Relaxed crystal structures

SrRhO3 (I4/mcm), relaxed in r2SCAN:
{"group": "I4/mcm", "cell": {"a": 5.528, "c": 7.93}, "sites": [["Sr", "4b", 0, 0.5, 0.25], ["Rh", "4c", 0, 0, 0], ["O", "4a", 0, 0, 0.25], ["O", "8h", 0.1937, 0.6937, 0]]}
